Relaxed point defects in AgCuCdGeSe4 (I-4)

Each is one defect in a periodic cell, named by the atoms that it adds and removes. Nearby atoms may have rearranged, and its site needn't be the most stable one. Unless it was free, the lattice is the bulk crystal's, which may come from another functional.

One Cd vacancy (Ag8Cd7Cu8Ge8Se32), relaxed in r2SCAN+rVV10:
63
Lattice="-11.7257 0 0 0 -11.7257 0 17.5885 17.5885 11.3028" pbc="T T T"
Cu -8.839 -8.868 0.091
Cu -2.885 -8.725 0.09
Ag -0.105 -5.978 0.142
Ag 0.101 0.106 0.141
Se -7.54 -7.299 1.392
Se -4.185 -4.425 1.376
Se 1.68 -4.439 1.352
Se -7.54 -1.443 1.377
Se -1.681 -1.43 1.355
Se -4.185 1.432 1.391
Se -1.606 -7.448 1.608
Se 1.606 1.578 1.605
Ge -2.911 -5.909 2.789
Cd -5.862 -2.934 2.826
Cd 0.001 -2.934 2.797
Ge 2.91 0.041 2.789
Ge 2.888 -5.887 2.862
Ge -2.888 0.02 2.863
Cd -5.862 2.929 2.855
Se -1.351 1.323 4.046
Se 1.349 4.535 4.044
Se -1.498 -4.611 4.26
Se 4.372 -4.612 4.274
Se -4.372 -1.256 4.274
Se 1.499 -1.258 4.26
Se 4.357 1.249 4.299
Se -4.359 4.61 4.299
Ag -2.823 2.827 5.51
Ag 2.82 3.034 5.511
Cu -0.069 0.044 5.56
Cu 0.07 5.813 5.562
Cu 5.882 0.015 5.666
Cu 5.844 5.845 5.668
Ag 2.931 8.797 5.658
Ag 8.798 8.788 5.657
Se 1.251 1.491 6.99
Se 7.159 1.526 7.013
Se 4.567 4.332 7.013
Se 10.475 4.368 6.991
Se 1.242 7.329 7.016
Se 7.105 7.35 7.043
Se 4.622 10.235 7.044
Se 10.484 10.256 7.017
Ge 11.725 2.928 8.443
Ge 5.863 2.929 8.477
Cd 8.807 5.844 8.47
Cd 2.948 5.874 8.484
Ge 5.863 8.792 8.512
Ge 11.726 8.792 8.477
Cd 2.919 11.742 8.47
Cd 8.778 11.71 8.485
Se 7.266 4.225 9.942
Se 13.168 4.171 9.91
Se 10.263 7.55 9.937
Se 13.189 10.036 9.936
Se 4.46 13.36 9.943
Se 10.283 13.413 9.912
Se 4.424 7.541 9.963
Se 7.302 10.042 9.964
Ag 11.73 5.863 11.298
Ag 11.72 11.72 11.298
Cu 14.673 14.637 11.288
Cu 8.777 14.673 11.289
